Relaxed structures from a DFT study of BC adsorbed on Rh(111)

They can include metastable forms and reference structures, such as a clean host or a free molecule. Learned potentials proposed many of the starting structures, and made any amorphous part.

A slab (BCRh64), relaxed in rev-vdW-DF2 with the first 32 atoms held:
66
Lattice="10.7803 0 0 -5.3901 9.336 0 0 0 20" pbc="T T F"
Rh 0 1.556 6
Rh 2.695 1.556 6
Rh 5.39 1.556 6
Rh 8.085 1.556 6
Rh -1.347 3.89 6
Rh 1.347 3.89 6
Rh 4.043 3.89 6
Rh 6.738 3.89 6
Rh -2.695 6.224 6
Rh 0 6.224 6
Rh 2.695 6.224 6
Rh 5.39 6.224 6
Rh -4.043 8.558 6
Rh -1.348 8.558 6
Rh 1.348 8.558 6
Rh 4.043 8.558 6
Rh 1.347 0.778 8.2
Rh 4.043 0.778 8.2
Rh 6.738 0.778 8.2
Rh 9.433 0.778 8.2
Rh 0 3.112 8.2
Rh 2.695 3.112 8.2
Rh 5.39 3.112 8.2
Rh 8.085 3.112 8.2
Rh -1.347 5.446 8.2
Rh 1.347 5.446 8.2
Rh 4.043 5.446 8.2
Rh 6.738 5.446 8.2
Rh -2.695 7.78 8.2
Rh 0 7.78 8.2
Rh 2.695 7.78 8.2
Rh 5.39 7.78 8.2
Rh 2.688 0.003 10.367
Rh 5.385 0.017 10.383
Rh 8.08 -0.001 10.369
Rh 1.347 2.338 10.362
Rh 4.048 2.338 10.369
Rh 6.726 2.335 10.365
Rh 9.426 2.34 10.363
Rh -2.7 4.676 10.359
Rh -0.004 4.68 10.361
Rh 2.691 4.676 10.355
Rh 5.385 4.673 10.352
Rh -1.357 7.011 10.364
Rh 1.348 7.01 10.365
Rh 4.044 6.994 10.375
Rh 6.727 6.992 10.38
Rh 5.384 9.333 10.364
Rh 2.638 1.531 12.534
Rh 8.133 1.523 12.534
Rh -0.004 1.556 12.525
Rh -1.333 3.899 12.533
Rh 1.321 3.897 12.531
Rh -2.674 6.239 12.53
Rh -0.009 6.242 12.528
Rh 2.654 6.245 12.528
Rh -4.047 8.551 12.537
Rh -1.35 8.585 12.53
Rh 1.335 8.583 12.538
Rh 4.039 8.551 12.541
Rh 3.92 3.884 12.591
Rh 6.852 3.867 12.588
Rh 5.39 1.557 12.71
Rh 5.38 6.268 12.656
C 5.375 3.14 13.811
B 5.393 4.672 13.864

A slab (BCRh64), relaxed in rev-vdW-DF2 with the first 32 atoms held:
66
Lattice="10.7803 0 0 -5.3901 9.336 0 0 0 20" pbc="T T F"
Rh 0 1.556 6
Rh 2.695 1.556 6
Rh 5.39 1.556 6
Rh 8.085 1.556 6
Rh -1.347 3.89 6
Rh 1.347 3.89 6
Rh 4.043 3.89 6
Rh 6.738 3.89 6
Rh -2.695 6.224 6
Rh 0 6.224 6
Rh 2.695 6.224 6
Rh 5.39 6.224 6
Rh -4.043 8.558 6
Rh -1.348 8.558 6
Rh 1.348 8.558 6
Rh 4.043 8.558 6
Rh 1.347 0.778 8.2
Rh 4.043 0.778 8.2
Rh 6.738 0.778 8.2
Rh 9.433 0.778 8.2
Rh 0 3.112 8.2
Rh 2.695 3.112 8.2
Rh 5.39 3.112 8.2
Rh 8.085 3.112 8.2
Rh -1.347 5.446 8.2
Rh 1.347 5.446 8.2
Rh 4.043 5.446 8.2
Rh 6.738 5.446 8.2
Rh -2.695 7.78 8.2
Rh 0 7.78 8.2
Rh 2.695 7.78 8.2
Rh 5.39 7.78 8.2
Rh 6.733 2.339 10.341
Rh 2.696 0.004 10.365
Rh 5.399 0.004 10.38
Rh 8.071 0.001 10.374
Rh 10.773 0.005 10.365
Rh -1.351 2.344 10.356
Rh 1.343 2.344 10.361
Rh 4.038 2.344 10.353
Rh -0.009 4.679 10.36
Rh 2.695 4.676 10.36
Rh 5.395 4.659 10.38
Rh 8.072 4.657 10.386
Rh -1.356 7.007 10.369
Rh 1.343 7.008 10.367
Rh 4.038 7.003 10.371
Rh 6.732 7 10.365
Rh 0.015 1.566 12.533
Rh 2.668 1.564 12.532
Rh -1.313 3.916 12.527
Rh 1.338 3.907 12.525
Rh 3.988 3.922 12.525
Rh -2.707 6.218 12.537
Rh -0.006 6.247 12.528
Rh 2.685 6.245 12.535
Rh 5.391 6.217 12.541
Rh -1.39 8.543 12.541
Rh 4.076 8.535 12.542
Rh -4.048 8.557 12.528
Rh 8.195 1.542 12.581
Rh 5.271 1.557 12.583
Rh 6.729 3.907 12.684
Rh 1.348 8.535 12.686
C 6.738 2.303 13.765
B 6.725 0.776 13.907
